Relaxed structures: P-3m1 PtSe2(0001) on Fm-3m Au(110)

8 cells of PtSe2(0001) on 8 of Au(110), with [1-540] along [3-3-2]; the film is strained by +2.4% and −3.1% in the plane and +0.9% along its normal. The learned potential PET-MAD placed the film on the substrate, for up to three pairs of terminations. DFT then relaxed up to 6 Å on each side of the interface, with the rest of the substrate held and the rest of the film rigid, and the same atoms of each slab alone.

The interface (64 Au, 24 Pt and 48 Se atoms), relaxed in r2SCAN+rVV10:
136
Lattice="-8.722 -4.1116 0 5.8147 -8.2232 0 0 0 40.32" pbc="T T F"
Au -4.355 -10.283 7.324
Au -1.448 -10.283 7.324
Au -7.262 -6.171 7.324
Au -4.355 -6.171 7.324
Au -1.448 -6.171 7.324
Au 1.46 -6.171 7.324
Au -4.355 -2.059 7.324
Au -1.448 -2.059 7.324
Au -5.81 -8.227 8.583
Au -2.903 -8.227 8.583
Au 0.004 -8.227 8.583
Au 2.912 -8.227 8.583
Au -8.717 -4.115 8.583
Au -5.81 -4.115 8.583
Au -2.903 -4.115 8.583
Au 0.004 -4.115 8.583
Au -4.357 -10.28 10.167
Au -1.45 -10.28 10.167
Au -7.264 -6.169 10.167
Au -4.357 -6.169 10.167
Au -1.45 -6.169 10.167
Au 1.458 -6.169 10.167
Au -4.357 -2.057 10.167
Au -1.45 -2.057 10.167
Au -5.813 -8.223 11.581
Au -2.906 -8.223 11.581
Au 0.001 -8.223 11.581
Au 2.909 -8.223 11.581
Au -8.72 -4.111 11.581
Au -5.813 -4.111 11.581
Au -2.906 -4.111 11.581
Au 0.001 -4.111 11.581
Au -1.452 -10.272 13.035
Au 1.453 -10.273 13.041
Au -4.355 -6.159 13.043
Au -1.453 -6.163 13.046
Au 1.446 -6.167 13.043
Au 4.358 -6.168 13.033
Au -1.461 -2.056 13.031
Au 1.452 -2.053 13.032
Au -5.819 -8.213 14.439
Au -2.898 -8.22 14.462
Au -0.018 -8.215 14.482
Au 2.876 -8.217 14.466
Au -8.72 -4.112 14.451
Au -5.798 -4.098 14.465
Au -2.901 -4.107 14.478
Au -0.012 -4.104 14.468
Au 4.314 -6.192 15.922
Au -7.226 -6.137 15.948
Au -1.472 -1.991 15.937
Au -1.454 -10.309 15.969
Au 1.446 -10.26 15.982
Au -4.307 -6.152 15.986
Au 1.385 -6.179 15.991
Au -1.467 -6.145 16.049
Au 5.801 -8.218 17.24
Au 2.896 -4.135 17.234
Au -2.957 -8.279 17.261
Au -0.087 -8.252 17.33
Au 2.844 -8.2 17.332
Au -5.748 -4.121 17.278
Au -2.826 -4.01 17.335
Au 0.026 -4.032 17.265
Se -4.156 -8.518 19.627
Se 2.07 -7.038 19.608
Se 0.867 -3.404 19.641
Se -2.716 -2.357 19.624
Se -3.049 -12.131 19.724
Se -0.527 -9.471 19.681
Se -1.632 -5.947 19.665
Se -5.284 -4.869 19.697
Pt 1.548 -9.049 21.011
Pt -2.087 -8.002 21.024
Pt -5.727 -6.999 20.958
Pt 4.103 -6.495 20.971
Pt 0.449 -5.46 20.983
Pt -3.174 -4.414 21.008
Pt -6.801 -3.392 21.029
Pt -0.644 -1.88 20.998
Se 2.55 -4.98 22.249
Se -2.549 -10.099 22.316
Se 3.627 -8.563 22.299
Se 0.007 -7.514 22.309
Se -3.661 -6.504 22.296
Se -7.274 -5.511 22.298
Se -1.109 -3.945 22.303
Se -4.725 -2.894 22.325
Se -2.964 -12.232 24.946
Se -0.42 -9.662 24.946
Se -4.054 -8.634 24.946
Se 2.124 -7.092 24.946
Se -1.51 -6.064 24.946
Se -5.145 -5.036 24.946
Se 1.033 -3.494 24.946
Se -2.601 -2.466 24.946
Pt 1.658 -9.171 26.261
Pt -1.976 -8.144 26.261
Pt -5.61 -7.116 26.261
Pt 4.202 -6.602 26.261
Pt 0.568 -5.574 26.261
Pt -3.066 -4.546 26.261
Pt -6.7 -3.518 26.261
Pt -0.522 -1.976 26.261
Se -2.44 -10.223 27.576
Se 3.738 -8.681 27.576
Se 0.104 -7.654 27.576
Se -3.53 -6.626 27.576
Se -7.165 -5.598 27.576
Se 2.648 -5.084 27.576
Se -0.986 -4.056 27.576
Se -4.62 -3.028 27.576
Se -0.306 -9.798 30.28
Se -3.94 -8.77 30.28
Se 2.238 -7.228 30.28
Se -1.396 -6.2 30.28
Se -5.03 -5.172 30.28
Se -8.665 -4.144 30.28
Se 1.148 -3.63 30.28
Se -2.486 -2.603 30.28
Pt 1.779 -9.313 31.577
Pt -1.855 -8.285 31.577
Pt -5.49 -7.258 31.577
Pt 4.323 -6.744 31.577
Pt 0.688 -5.716 31.577
Pt -2.946 -4.688 31.577
Pt -6.58 -3.66 31.577
Pt -0.402 -2.118 31.577
Se -2.317 -10.37 32.895
Se 3.861 -8.828 32.895
Se 0.227 -7.8 32.895
Se -3.408 -6.772 32.895
Se -7.042 -5.744 32.895
Se 2.771 -5.23 32.895
Se -0.864 -4.202 32.895
Se -4.498 -3.174 32.895

The strained slab of P-3m1 PtSe2(0001) alone (24 Pt and 48 Se atoms), relaxed in r2SCAN+rVV10:
72
Lattice="-8.722 -4.1116 0 5.8147 -8.2232 0 0 0 26.88" pbc="T T F"
Se -0.534 -9.536 6.806
Se -4.168 -8.507 6.806
Se 5.644 -7.993 6.806
Se 2.01 -6.966 6.807
Se -1.623 -5.938 6.808
Se -5.259 -4.909 6.805
Se 0.919 -3.368 6.807
Se -2.716 -2.34 6.806
Pt 1.548 -9.049 8.126
Pt -2.085 -8.021 8.127
Pt -5.719 -6.993 8.125
Pt 4.093 -6.479 8.125
Pt 0.46 -5.451 8.127
Pt -3.175 -4.423 8.125
Pt -6.81 -3.396 8.126
Pt -0.633 -1.854 8.126
Se -2.546 -10.107 9.424
Se 3.632 -8.564 9.423
Se -0.002 -7.537 9.424
Se -3.636 -6.509 9.423
Se -7.271 -5.481 9.422
Se 2.543 -4.968 9.422
Se -1.092 -3.94 9.423
Se -4.727 -2.912 9.423
Se -2.958 -12.242 12.126
Se -0.414 -9.673 12.126
Se -4.048 -8.645 12.126
Se 2.13 -7.103 12.126
Se -1.504 -6.075 12.126
Se -5.138 -5.047 12.126
Se 1.04 -3.505 12.126
Se -2.594 -2.477 12.126
Pt 1.665 -9.182 13.441
Pt -1.969 -8.154 13.441
Pt -5.604 -7.126 13.441
Pt 4.209 -6.612 13.441
Pt 0.575 -5.585 13.441
Pt -3.06 -4.557 13.441
Pt -6.694 -3.529 13.441
Pt -0.516 -1.987 13.441
Se -2.434 -10.234 14.755
Se 3.744 -8.692 14.755
Se 0.11 -7.664 14.755
Se -3.524 -6.636 14.755
Se -7.158 -5.608 14.755
Se 2.654 -5.095 14.755
Se -0.98 -4.067 14.755
Se -4.614 -3.039 14.755
Se -0.3 -9.809 17.46
Se -3.934 -8.781 17.46
Se 2.244 -7.239 17.46
Se -1.39 -6.211 17.46
Se -5.024 -5.183 17.46
Se -8.658 -4.155 17.46
Se 1.154 -3.641 17.46
Se -2.48 -2.613 17.46
Pt 1.785 -9.324 18.757
Pt -1.849 -8.296 18.757
Pt -5.483 -7.268 18.757
Pt 4.329 -6.754 18.757
Pt 0.695 -5.726 18.757
Pt -2.939 -4.699 18.757
Pt -6.573 -3.671 18.757
Pt -0.395 -2.129 18.757
Se -2.311 -10.38 20.075
Se 3.867 -8.839 20.075
Se 0.233 -7.811 20.075
Se -3.401 -6.783 20.075
Se -7.035 -5.755 20.075
Se 2.777 -5.241 20.075
Se -0.857 -4.213 20.075
Se -4.491 -3.185 20.075
